Relaxed structures: Pnma Ru4Si3(001) on Fm-3m SrO(100)

4 cells of Ru4Si3(001) on 6 of SrO(100), with [100] along [001]; the film is strained by −0.4% and −3.6% in the plane and +2.5% along its normal. The learned potential PET-MAD placed the film on the substrate, for up to three pairs of terminations. DFT then relaxed up to 6 Å on each side of the interface, with the rest of the substrate held and the rest of the film rigid, and the same atoms of each slab alone.

The strained slab of Pnma Ru4Si3(001) alone (64 Ru and 48 Si atoms), relaxed in r2SCAN+rVV10:
112
Lattice="3.6408 3.6408 0 -10.9224 10.9224 0 0 0 30.24" pbc="T T F"
Ru 1.345 2.265 7.102
Si 3.119 4.039 7.085
Ru -1.386 4.995 7.102
Si 0.389 6.77 7.085
Ru -4.117 7.726 7.101
Si -2.342 9.501 7.085
Ru -6.847 10.457 7.101
Si -5.073 12.231 7.085
Si 0.611 4.261 8.094
Si -2.12 6.992 8.094
Si -4.85 9.723 8.093
Si -7.581 12.453 8.094
Ru -1.214 2.437 8.269
Ru -3.945 5.167 8.269
Ru -6.675 7.898 8.268
Ru -9.406 10.628 8.269
Si 0.81 1.73 9.421
Ru 2.549 3.469 9.372
Si -1.92 4.461 9.421
Ru -0.182 6.2 9.371
Si -4.651 7.192 9.421
Ru -2.912 8.93 9.371
Si -7.381 9.922 9.421
Ru -5.643 11.661 9.371
Si 1.803 5.454 10.578
Si -0.928 8.184 10.578
Si -3.658 10.915 10.578
Si -6.389 13.646 10.578
Ru 0.016 3.667 10.709
Ru -2.715 6.397 10.708
Ru -5.446 9.128 10.709
Ru -8.176 11.858 10.709
Ru 0.096 1.016 11.674
Ru -2.635 3.747 11.674
Ru -5.365 6.478 11.674
Ru -8.096 9.208 11.674
Si 1.779 2.699 12.162
Si -0.952 5.429 12.162
Si -3.682 8.16 12.162
Si -6.413 10.89 12.162
Ru 1.248 4.898 12.935
Ru -1.483 7.628 12.935
Ru -4.214 10.359 12.935
Ru -6.944 13.09 12.935
Ru -0.574 3.078 13.393
Ru -3.304 5.808 13.393
Ru -6.035 8.539 13.393
Ru -8.765 11.27 13.393
Si -0.055 0.865 14.166
Si -2.786 3.596 14.166
Si -5.516 6.327 14.166
Si -8.247 9.057 14.166
Ru 1.903 2.825 14.691
Ru -0.828 5.555 14.691
Ru -3.558 8.286 14.691
Ru -6.289 11.016 14.691
Ru -1.795 1.858 15.654
Ru -4.526 4.589 15.654
Ru -7.256 7.319 15.654
Ru -9.987 10.05 15.654
Si -0.031 3.62 15.753
Si -2.761 6.35 15.753
Si -5.492 9.081 15.753
Si -8.223 11.812 15.753
Si 2.617 3.543 16.927
Si -0.114 6.273 16.927
Si -2.844 9.004 16.927
Si -5.575 11.734 16.927
Ru 0.71 1.628 17.059
Ru -2.02 4.358 17.059
Ru -4.751 7.089 17.059
Ru -7.481 9.82 17.059
Ru 0.626 4.278 18.043
Ru -2.104 7.009 18.043
Ru -4.835 9.739 18.043
Ru -7.565 12.47 18.043
Si -1.282 2.36 18.173
Si -4.012 5.09 18.173
Si -6.743 7.821 18.173
Si -9.474 10.551 18.173
Si 1.353 2.272 19.319
Si -1.378 5.003 19.319
Si -4.109 7.733 19.319
Si -6.839 10.464 19.319
Ru 3.131 4.048 19.435
Ru 0.401 6.779 19.435
Ru -2.33 9.51 19.435
Ru -5.06 12.24 19.435
Ru -0.583 3.066 20.396
Ru -3.314 5.796 20.396
Ru -6.045 8.527 20.396
Ru -8.775 11.257 20.396
Si 1.321 4.968 20.772
Si -1.409 7.698 20.772
Si -4.14 10.429 20.772
Si -6.871 13.16 20.772
Ru 1.868 2.786 21.655
Ru -0.863 5.516 21.655
Ru -3.594 8.247 21.655
Ru -6.324 10.977 21.655
Ru 0.053 0.967 22.157
Ru -2.678 3.698 22.157
Ru -5.408 6.428 22.157
Ru -8.139 9.159 22.157
Si -0.294 3.355 22.857
Si -3.025 6.085 22.857
Si -5.755 8.816 22.857
Si -8.486 11.546 22.857
Ru 1.415 5.059 23.125
Ru -1.316 7.79 23.125
Ru -4.046 10.521 23.125
Ru -6.777 13.251 23.125
